Relaxed structures from a DFT study of I on S's site in free-standing monolayer 2H-WS2

They can include metastable forms and reference structures, such as a clean host or a free molecule. Learned potentials proposed many of the starting structures, and made any amorphous part.

A slab (IS71W36, net moment 1 μB), relaxed in HSE06:
108
Lattice="18.9535 0 0 -9.4768 16.4142 0 0 0 19" pbc="T T F"
S 6.306 1.821 7.595
S 9.47 1.819 7.572
S 12.628 1.816 7.57
S 15.78 1.807 7.581
S -1.575 4.579 7.581
S 4.728 4.553 7.605
S 7.889 4.557 7.576
S 11.05 4.557 7.564
S 14.212 4.559 7.568
S -3.158 7.303 7.57
S 0.006 7.277 7.601
S 3.154 7.284 7.598
S 6.313 7.292 7.581
S 9.472 7.296 7.569
S 12.633 7.299 7.564
S -4.74 10.036 7.572
S -1.577 10.03 7.578
S 1.58 10.025 7.585
S 4.737 10.03 7.584
S 7.896 10.034 7.581
S 11.053 10.036 7.576
S -6.322 12.775 7.595
S -3.165 12.772 7.583
S -0.001 12.765 7.58
S 3.163 12.766 7.585
S 6.323 12.773 7.598
S 9.476 12.776 7.605
S -4.761 15.514 7.615
S -1.588 15.502 7.583
S 1.58 15.498 7.578
S 4.756 15.503 7.601
S 3.128 1.832 7.664
S 1.581 4.519 7.657
S -7.921 15.522 7.664
S 7.931 15.518 7.657
S 0.017 1.812 7.752
W 12.631 -0.001 9.139
W 7.9 2.734 9.138
W 11.051 2.735 9.126
W 14.197 2.734 9.129
W 17.308 2.773 9.123
W -3.168 5.485 9.13
W 6.321 5.472 9.145
W 9.475 5.471 9.126
W 12.629 5.474 9.12
W -1.583 8.209 9.139
W 4.739 8.208 9.144
W 7.897 8.205 9.134
W 11.054 8.206 9.126
W 14.212 8.209 9.126
W -3.159 10.942 9.135
W -0.001 10.942 9.139
W 3.157 10.942 9.143
W 6.316 10.939 9.144
W 9.476 10.937 9.145
W 12.637 10.938 9.138
W -1.579 13.677 9.139
W 1.578 13.677 9.138
W -0.001 16.412 9.135
W 15.796 0.002 9.179
W 4.753 2.737 9.175
W -0.004 5.467 9.179
W 3.167 5.477 9.176
W 1.579 8.209 9.152
W -4.737 13.675 9.155
W 4.735 13.676 9.152
W 7.895 13.665 9.175
W 11.061 13.662 9.175
W -6.315 16.411 9.211
W -3.157 16.412 9.155
W 1.61 2.74 9.278
W 9.487 16.382 9.278
S 6.346 1.821 10.714
S 9.482 1.823 10.691
S 12.623 1.827 10.691
S 15.762 1.845 10.71
S -1.615 4.575 10.711
S 4.761 4.571 10.725
S 7.908 4.56 10.694
S 11.055 4.561 10.681
S 14.2 4.566 10.68
S -3.17 7.302 10.691
S -0.009 7.309 10.712
S 3.166 7.314 10.715
S 6.324 7.298 10.698
S 9.479 7.292 10.686
S 12.632 7.293 10.682
S -4.737 10.024 10.691
S -1.582 10.032 10.695
S 1.576 10.036 10.703
S 4.737 10.03 10.701
S 7.896 10.021 10.698
S 11.059 10.018 10.694
S -6.303 12.741 10.713
S 6.303 12.748 10.714
S 9.477 12.739 10.724
S -3.151 12.758 10.701
S 0 12.765 10.697
S 3.151 12.764 10.703
S -4.712 15.485 10.732
S -1.57 15.497 10.701
S 1.576 15.502 10.695
S 4.721 15.501 10.712
S 3.237 1.819 10.773
S 1.599 4.621 10.762
S -7.856 15.434 10.773
S 7.853 15.451 10.762
I 0.107 1.76 11.436

A slab (IS71W36, net moment 1 μB), relaxed in HSE06:
108
Lattice="18.9535 0 0 -9.4768 16.4142 0 0 0 19" pbc="T T F"
S 6.306 1.823 7.596
S 9.47 1.821 7.573
S 12.628 1.818 7.57
S 15.779 1.809 7.581
S -1.575 4.58 7.581
S 4.728 4.554 7.606
S 7.889 4.559 7.577
S 11.05 4.559 7.564
S 14.212 4.561 7.568
S -3.158 7.305 7.57
S 0.006 7.278 7.602
S 3.154 7.286 7.599
S 6.313 7.294 7.582
S 9.472 7.298 7.569
S 12.633 7.301 7.564
S -4.74 10.038 7.573
S -1.577 10.031 7.579
S 1.58 10.027 7.586
S 4.737 10.032 7.585
S 7.896 10.036 7.582
S 11.053 10.038 7.577
S -6.322 12.777 7.596
S -3.165 12.774 7.584
S -0.001 12.767 7.58
S 3.163 12.768 7.586
S 6.324 12.775 7.599
S 9.476 12.778 7.606
S -4.761 15.516 7.616
S -1.588 15.504 7.584
S 1.58 15.5 7.579
S 4.756 15.505 7.602
S 3.128 1.834 7.665
S 1.582 4.521 7.658
S -7.922 15.524 7.665
S 7.932 15.52 7.658
S 0.017 1.814 7.752
W 9.476 0 9.135
W 12.631 0.001 9.139
W 7.9 2.736 9.138
W 11.051 2.737 9.126
W 14.197 2.736 9.13
W 17.307 2.775 9.123
W -3.169 5.487 9.13
W 6.321 5.474 9.146
W 9.475 5.473 9.127
W 12.629 5.475 9.121
W -4.742 8.211 9.126
W -1.583 8.21 9.139
W 4.739 8.209 9.145
W 7.897 8.207 9.134
W 11.054 8.208 9.127
W -6.317 10.94 9.138
W -3.159 10.944 9.135
W -0.001 10.944 9.139
W 3.157 10.944 9.143
W 6.316 10.941 9.145
W 9.476 10.939 9.146
W -1.58 13.679 9.14
W 1.578 13.679 9.139
W 3.161 -0.001 9.212
W 6.32 -0.001 9.156
W 15.796 0.005 9.18
W 4.753 2.739 9.176
W -0.004 5.468 9.18
W 3.167 5.479 9.176
W 1.578 8.21 9.153
W -4.737 13.677 9.156
W 4.735 13.678 9.153
W 7.895 13.667 9.176
W 11.061 13.664 9.176
W 1.61 2.742 9.279
W 9.487 16.384 9.279
S 6.346 1.823 10.714
S 9.482 1.825 10.691
S 12.623 1.829 10.691
S 15.762 1.847 10.711
S -1.616 4.576 10.711
S 4.761 4.572 10.725
S 7.908 4.562 10.694
S 11.055 4.563 10.682
S 14.2 4.568 10.681
S -3.17 7.304 10.691
S -0.009 7.31 10.712
S 3.166 7.316 10.715
S 6.324 7.3 10.699
S 9.479 7.294 10.687
S 12.632 7.295 10.682
S -4.737 10.026 10.691
S -1.582 10.034 10.696
S 1.576 10.038 10.704
S 4.737 10.032 10.702
S 7.896 10.023 10.699
S 11.059 10.02 10.694
S -6.303 12.743 10.714
S 9.477 12.741 10.725
S -3.151 12.76 10.701
S -0.001 12.767 10.697
S 3.151 12.766 10.704
S 6.303 12.75 10.715
S -4.712 15.487 10.732
S -1.57 15.499 10.701
S 1.576 15.504 10.696
S 4.721 15.503 10.712
S 3.237 1.821 10.774
S 1.599 4.623 10.763
S -7.855 15.436 10.774
S 7.852 15.454 10.763
I 0.106 1.762 11.436

A slab (IS71W36, charge -1, net moment 2 μB), relaxed in HSE06:
108
Lattice="18.9535 0 0 -9.4768 16.4142 0 0 0 19" pbc="T T F"
I 9.503 15.854 5.497
S 0 1.841 10.211
S 3.192 1.83 10.28
S 15.762 1.83 10.28
S -1.589 4.564 10.299
S 1.589 4.564 10.298
S -7.925 15.515 10.323
S -4.728 15.496 10.342
S 4.727 15.496 10.342
S 7.925 15.515 10.323
S 6.329 1.829 10.356
S 9.477 1.829 10.371
S 12.624 1.829 10.356
S 4.749 4.569 10.354
S 7.902 4.568 10.377
S 11.052 4.568 10.377
S 14.204 4.569 10.355
S -3.165 7.299 10.363
S 0 7.296 10.352
S 3.165 7.299 10.363
S 6.323 7.305 10.383
S 9.477 7.306 10.39
S 12.631 7.305 10.383
S -4.745 10.036 10.383
S -1.581 10.031 10.372
S 1.581 10.031 10.372
S 4.745 10.036 10.383
S 7.901 10.042 10.391
S 11.053 10.041 10.391
S -6.328 12.775 10.373
S -3.159 12.763 10.371
S 0 12.764 10.371
S 3.159 12.763 10.37
S 6.328 12.775 10.373
S 9.477 12.777 10.378
S -1.575 15.501 10.364
S 1.575 15.501 10.364
W -0.001 0.12 11.842
W 1.578 2.673 11.784
W 17.376 2.672 11.785
W 3.149 0.021 11.864
W 6.315 0.004 11.91
W 9.477 0.002 11.924
W 12.638 0.004 11.911
W 15.805 0.021 11.864
W 4.729 2.734 11.895
W 7.895 2.738 11.928
W 11.058 2.738 11.928
W 14.224 2.734 11.896
W 0 5.436 11.87
W -3.15 5.455 11.897
W 3.15 5.455 11.896
W 6.316 5.473 11.93
W 9.477 5.476 11.941
W 12.638 5.473 11.93
W -4.735 8.207 11.935
W -1.578 8.197 11.919
W 1.578 8.197 11.919
W 4.735 8.207 11.935
W 7.896 8.216 11.947
W 11.057 8.216 11.947
W -3.159 10.944 11.933
W 0 10.94 11.929
W 3.159 10.944 11.933
W -6.321 10.958 11.941
W 6.321 10.958 11.941
W 9.477 10.962 11.946
W -7.907 13.713 11.919
W -4.742 13.688 11.919
W -1.58 13.68 11.925
W 1.58 13.68 11.925
W 4.742 13.688 11.919
W 7.907 13.713 11.919
S 3.087 1.819 13.424
S 15.866 1.819 13.424
S -1.545 4.454 13.402
S 1.545 4.454 13.402
S -7.936 15.612 13.43
S 7.935 15.612 13.43
S 6.296 1.824 13.47
S 9.477 1.824 13.484
S 12.657 1.824 13.47
S 4.718 4.547 13.465
S 14.236 4.547 13.466
S 7.891 4.557 13.491
S 11.063 4.557 13.491
S 0 7.248 13.456
S -3.144 7.267 13.475
S 3.144 7.267 13.475
S 6.31 7.293 13.495
S 9.477 7.3 13.503
S 12.643 7.293 13.495
S -4.736 10.035 13.494
S -1.577 10.019 13.484
S 1.577 10.019 13.484
S 4.736 10.035 13.494
S 7.896 10.047 13.503
S 11.057 10.047 13.503
S -6.327 12.803 13.484
S -3.164 12.776 13.483
S 0 12.768 13.484
S 3.164 12.776 13.483
S 6.327 12.803 13.484
S 9.477 12.809 13.488
S -4.764 15.526 13.453
S -1.587 15.508 13.478
S 1.587 15.508 13.478
S 4.764 15.526 13.453

A slab (IS71W36, charge -1, net moment 2 μB), relaxed in HSE06:
108
Lattice="18.9535 0 0 -9.4768 16.4142 0 0 0 19" pbc="T T F"
S 3.17 1.805 7.442
S 6.322 1.815 7.431
S 9.476 1.819 7.43
S 12.629 1.815 7.431
S 15.781 1.804 7.442
S -1.585 4.566 7.426
S 1.583 4.566 7.426
S 4.737 4.56 7.431
S 7.897 4.559 7.426
S 11.054 4.559 7.426
S 14.214 4.56 7.431
S -3.159 7.302 7.431
S -0.001 7.288 7.442
S 3.157 7.302 7.431
S 6.317 7.301 7.43
S 9.476 7.301 7.43
S 12.635 7.301 7.43
S -4.74 10.039 7.44
S -1.58 10.035 7.438
S 1.578 10.035 7.438
S 4.738 10.039 7.44
S 7.898 10.042 7.444
S 11.054 10.042 7.444
S -3.165 12.772 7.447
S -0.001 12.768 7.441
S 3.163 12.772 7.447
S -1.584 15.5 7.44
S 1.582 15.5 7.44
S -6.326 12.781 7.462
S 6.324 12.781 7.462
S 9.476 12.783 7.472
S -7.942 15.533 7.535
S -4.761 15.507 7.466
S 4.758 15.507 7.466
S 7.939 15.533 7.535
S -0.001 1.795 7.56
W 3.157 0.007 9.047
W 6.32 0.001 9.002
W 9.476 -0.001 8.993
W 12.631 0.001 9.002
W 15.795 0.007 9.047
W 4.751 2.734 8.988
W 7.899 2.735 8.986
W 11.052 2.735 8.986
W 14.2 2.734 8.988
W 1.624 2.762 8.981
W 17.328 2.762 8.98
W -3.16 5.48 8.988
W -0.001 5.459 9
W 3.158 5.48 8.988
W 6.32 5.474 8.983
W 9.476 5.472 8.983
W 12.632 5.474 8.984
W -4.739 8.209 8.991
W -1.581 8.21 8.993
W 1.579 8.21 8.993
W 4.737 8.209 8.991
W 7.896 8.209 8.991
W 11.055 8.209 8.991
W -6.317 10.943 9.005
W -3.158 10.944 8.999
W -0.001 10.944 8.997
W 3.156 10.944 8.999
W 6.315 10.943 9.005
W 9.476 10.943 9.01
W -4.736 13.679 9.017
W -1.58 13.679 9.001
W 1.577 13.679 9.001
W 4.734 13.679 9.017
W 7.894 13.671 9.041
W 11.057 13.671 9.041
W -0.001 0.007 9.17
S 9.476 1.827 10.546
S 4.743 4.565 10.54
S 7.898 4.562 10.541
S 11.054 4.562 10.541
S 14.208 4.565 10.54
S -3.16 7.297 10.55
S -0.001 7.291 10.548
S 3.158 7.297 10.55
S 6.317 7.293 10.545
S 9.476 7.292 10.545
S 12.634 7.293 10.546
S 6.326 1.83 10.552
S 12.625 1.83 10.552
S 3.178 1.853 10.568
S 15.773 1.853 10.568
S -1.587 4.562 10.558
S 1.585 4.562 10.558
S -4.735 10.026 10.555
S -1.578 10.029 10.555
S 1.576 10.029 10.555
S 4.733 10.026 10.555
S 7.893 10.022 10.559
S 11.058 10.022 10.559
S 9.476 12.747 10.591
S -6.304 12.751 10.578
S -3.151 12.763 10.564
S -0.001 12.766 10.557
S 3.149 12.763 10.564
S 6.301 12.751 10.578
S -7.852 15.454 10.632
S -4.721 15.504 10.578
S -1.575 15.504 10.557
S 1.573 15.504 10.557
S 4.719 15.504 10.578
S 7.85 15.454 10.632
I 0 1.628 11.574

A slab (IS71W36, charge +1), relaxed in rev-vdW-DF2:
108
Lattice="19.0394 0 0 -9.5197 16.4886 0 0 0 19" pbc="T T F"
S 6.339 1.833 7.649
S 9.52 1.832 7.633
S 12.701 1.833 7.649
S 7.931 4.58 7.632
S 11.108 4.58 7.632
S -3.171 7.322 7.649
S 3.171 7.321 7.649
S 6.346 7.327 7.632
S 9.52 7.328 7.626
S 12.694 7.327 7.632
S -4.76 10.076 7.634
S -1.586 10.07 7.639
S 1.586 10.07 7.639
S 4.76 10.077 7.633
S 7.934 10.078 7.632
S 11.105 10.078 7.632
S -6.351 12.83 7.649
S -3.179 12.828 7.639
S 0 12.825 7.635
S 3.179 12.829 7.639
S 6.351 12.831 7.649
S -1.593 15.575 7.639
S 1.593 15.575 7.639
S 3.15 1.845 7.709
S 15.89 1.845 7.709
S -1.586 4.554 7.709
S 1.586 4.554 7.709
S 4.755 4.577 7.657
S 14.284 4.578 7.657
S 0 7.304 7.668
S 9.52 12.83 7.657
S -7.956 15.587 7.71
S -4.782 15.585 7.668
S 4.782 15.585 7.668
S 7.957 15.587 7.71
S 0 1.833 7.835
W 6.349 0.001 9.226
W 9.52 0.001 9.211
W 12.691 0.001 9.226
W 4.777 2.755 9.246
W 7.938 2.751 9.212
W 11.102 2.751 9.212
W 14.262 2.755 9.246
W 3.188 5.508 9.246
W 6.353 5.5 9.215
W 9.52 5.498 9.204
W 12.686 5.5 9.216
W 15.851 5.509 9.246
W -1.589 8.246 9.226
W 1.589 8.246 9.226
W 4.765 8.247 9.212
W 7.935 8.243 9.204
W 11.104 8.243 9.205
W 14.275 8.247 9.212
W -3.174 10.992 9.211
W 0 10.992 9.212
W 3.174 10.992 9.211
W 6.347 10.987 9.212
W 9.52 10.984 9.216
W 12.693 10.987 9.213
W -4.76 13.738 9.226
W -1.587 13.741 9.212
W 1.587 13.741 9.211
W 4.76 13.738 9.226
W 7.93 13.722 9.246
W 11.109 13.722 9.246
W 3.171 0.001 9.276
W 15.868 0.001 9.275
W 1.629 2.773 9.332
W 17.411 2.773 9.332
W 0 5.495 9.275
W 9.52 16.441 9.333
S 6.374 1.832 10.803
S 9.52 1.832 10.787
S 12.665 1.832 10.803
S 4.788 4.596 10.813
S 7.942 4.584 10.786
S 11.097 4.584 10.787
S 14.252 4.596 10.813
S 6.355 7.334 10.786
S 9.519 7.328 10.781
S 12.685 7.334 10.787
S -3.187 7.353 10.804
S 0 7.354 10.816
S 3.187 7.353 10.803
S -4.76 10.076 10.788
S -1.587 10.085 10.791
S 1.588 10.085 10.791
S 4.76 10.076 10.787
S 7.932 10.066 10.787
S 11.107 10.066 10.787
S -6.333 12.801 10.804
S -3.167 12.82 10.791
S 0 12.825 10.786
S 3.167 12.82 10.791
S 6.333 12.8 10.803
S 9.52 12.792 10.813
S -4.738 15.56 10.816
S -1.579 15.569 10.791
S 1.579 15.569 10.791
S 4.738 15.56 10.816
S 3.249 1.831 10.857
S 15.791 1.831 10.857
S -1.624 4.647 10.857
S 1.623 4.647 10.857
S -7.894 15.507 10.857
S 7.895 15.508 10.857
I 0 1.833 11.374

A slab (IS71W36, net moment 1 μB), relaxed in rev-vdW-DF2:
108
Lattice="19.0394 0 0 -9.5197 16.4886 0 0 0 19" pbc="T T F"
S 3.177 1.832 7.589
S 6.349 1.828 7.57
S 9.524 1.83 7.569
S 12.703 1.83 7.589
S 15.892 1.838 7.649
S -1.587 4.542 7.646
S 1.588 4.582 7.59
S 4.761 4.581 7.569
S 7.937 4.58 7.561
S 11.112 4.578 7.571
S 14.289 4.573 7.598
S -3.168 7.318 7.589
S -0.004 7.304 7.598
S 3.171 7.332 7.569
S 6.348 7.332 7.561
S 9.523 7.33 7.563
S 12.697 7.326 7.573
S -4.759 10.077 7.576
S -1.587 10.071 7.578
S 1.584 10.074 7.573
S 4.76 10.081 7.569
S 7.935 10.083 7.571
S 11.106 10.081 7.574
S -6.353 12.834 7.589
S -3.178 12.827 7.578
S -0.001 12.824 7.574
S 3.178 12.83 7.579
S 6.35 12.834 7.589
S 9.518 12.837 7.598
S -7.966 15.592 7.646
S -4.782 15.581 7.598
S -1.59 15.571 7.573
S 1.593 15.574 7.579
S 4.78 15.584 7.609
S 7.952 15.592 7.649
S -0.015 1.823 7.75
W 9.518 -0.001 9.148
W 7.936 2.75 9.141
W 11.102 2.749 9.15
W 6.353 5.5 9.137
W 9.521 5.497 9.139
W 4.763 8.246 9.141
W 7.935 8.245 9.139
W 11.106 8.244 9.144
W 3.172 10.992 9.148
W 6.345 10.989 9.15
W 3.167 0.016 9.192
W 6.349 0.001 9.153
W 12.689 -0.001 9.167
W 15.864 -0.001 9.22
W 14.266 2.748 9.185
W 1.645 2.78 9.166
W 4.776 2.751 9.151
W 0.01 5.483 9.192
W 3.184 5.508 9.151
W 12.689 5.497 9.155
W 15.858 5.503 9.183
W -4.761 8.246 9.152
W -1.586 8.246 9.162
W 1.589 8.245 9.153
W -6.346 10.991 9.153
W -3.172 10.993 9.152
W 0 10.992 9.15
W 9.519 10.989 9.155
W -4.758 13.74 9.162
W -1.587 13.74 9.15
W 1.585 13.74 9.151
W 4.757 13.738 9.167
W 7.926 13.729 9.186
W 11.108 13.73 9.183
W 17.412 2.749 9.28
W 9.5 16.453 9.281
S 6.361 1.836 10.725
S 9.515 1.833 10.721
S 12.665 1.831 10.743
S 4.778 4.591 10.72
S 7.936 4.584 10.714
S 11.097 4.583 10.723
S -3.181 7.348 10.741
S 0.007 7.338 10.74
S 3.183 7.338 10.725
S 6.351 7.329 10.714
S 9.518 7.327 10.715
S 12.687 7.333 10.725
S -4.76 10.077 10.727
S -1.585 10.082 10.731
S 1.587 10.078 10.725
S 4.758 10.071 10.721
S 7.93 10.067 10.723
S 11.107 10.069 10.725
S -6.333 12.808 10.741
S -3.167 12.823 10.731
S -0.002 12.823 10.725
S 3.164 12.817 10.73
S 6.331 12.801 10.743
S -4.748 15.574 10.74
S -1.585 15.572 10.725
S 1.576 15.569 10.73
S 15.79 1.825 10.804
S 3.213 1.853 10.755
S -1.612 4.637 10.787
S 1.626 4.603 10.754
S 14.258 4.593 10.75
S 9.52 12.8 10.75
S -7.896 15.522 10.787
S 7.889 15.51 10.805
S 4.734 15.558 10.76
I -0.076 1.789 11.439

A slab (IS71W36, charge -1, net moment 2 μB), relaxed in rev-vdW-DF2:
108
Lattice="19.0394 0 0 -9.5197 16.4886 0 0 0 19" pbc="T T F"
S 3.175 1.827 7.48
S 6.349 1.825 7.463
S 9.52 1.828 7.46
S 12.691 1.825 7.462
S 15.864 1.827 7.48
S -1.593 4.567 7.471
S 1.593 4.567 7.472
S 4.758 4.577 7.465
S 7.933 4.579 7.456
S 11.106 4.579 7.456
S 14.281 4.577 7.464
S -3.17 7.328 7.463
S 0 7.307 7.477
S 3.17 7.328 7.463
S 6.346 7.331 7.458
S 9.52 7.332 7.458
S 12.694 7.331 7.458
S -4.76 10.081 7.466
S -1.586 10.075 7.466
S 1.586 10.075 7.466
S 4.76 10.081 7.466
S 7.934 10.085 7.468
S 11.105 10.085 7.468
S -6.352 12.839 7.485
S -3.177 12.828 7.472
S 0 12.824 7.468
S 3.177 12.828 7.472
S 6.353 12.839 7.485
S 9.52 12.842 7.493
S -7.969 15.602 7.547
S -4.783 15.581 7.494
S -1.591 15.57 7.468
S 1.591 15.57 7.468
S 4.783 15.581 7.494
S 7.969 15.602 7.547
S 0 1.808 7.594
W 6.35 0 9.048
W 12.69 0 9.048
W 4.773 2.745 9.042
W 7.935 2.748 9.034
W 11.104 2.748 9.034
W 14.266 2.745 9.041
W -3.175 5.501 9.041
W 3.175 5.501 9.042
W 6.35 5.498 9.032
W 9.52 5.496 9.03
W 12.689 5.498 9.032
W -4.759 8.244 9.036
W -1.586 8.244 9.041
W 1.586 8.244 9.042
W 4.759 8.244 9.037
W 7.933 8.245 9.034
W 11.107 8.245 9.034
W -6.344 10.993 9.046
W -3.17 10.992 9.043
W 0 10.99 9.042
W 3.17 10.992 9.043
W 6.344 10.993 9.046
W 9.52 10.994 9.05
W -1.586 13.739 9.044
W 1.586 13.739 9.044
W 0 16.486 9.039
W 3.168 0.017 9.09
W 15.871 0.017 9.089
W 1.626 2.761 9.057
W 17.413 2.761 9.056
W 0 5.468 9.055
W -7.931 13.736 9.079
W -4.756 13.74 9.058
W 4.756 13.74 9.058
W 7.931 13.736 9.078
W 0 0 9.196
S 6.359 1.834 10.62
S 9.52 1.833 10.61
S 12.681 1.834 10.619
S 3.204 1.855 10.647
S 15.835 1.855 10.647
S -1.602 4.587 10.636
S 1.601 4.586 10.636
S 4.769 4.585 10.611
S 7.936 4.582 10.607
S 11.104 4.582 10.607
S 14.27 4.585 10.61
S -3.174 7.331 10.616
S 0 7.317 10.613
S 3.174 7.331 10.617
S 6.348 7.328 10.61
S 9.52 7.326 10.607
S 12.691 7.328 10.609
S -4.757 10.071 10.615
S -1.584 10.074 10.618
S 1.585 10.074 10.618
S 4.757 10.071 10.615
S 7.931 10.07 10.617
S 11.108 10.07 10.617
S -6.332 12.81 10.635
S -3.165 12.819 10.625
S 0 12.822 10.618
S 3.165 12.82 10.624
S 6.333 12.81 10.634
S 9.52 12.808 10.646
S -4.746 15.573 10.637
S -1.582 15.572 10.619
S 1.582 15.572 10.619
S 4.746 15.574 10.637
S -7.892 15.525 10.69
S 7.892 15.526 10.69
I 0 1.684 11.544
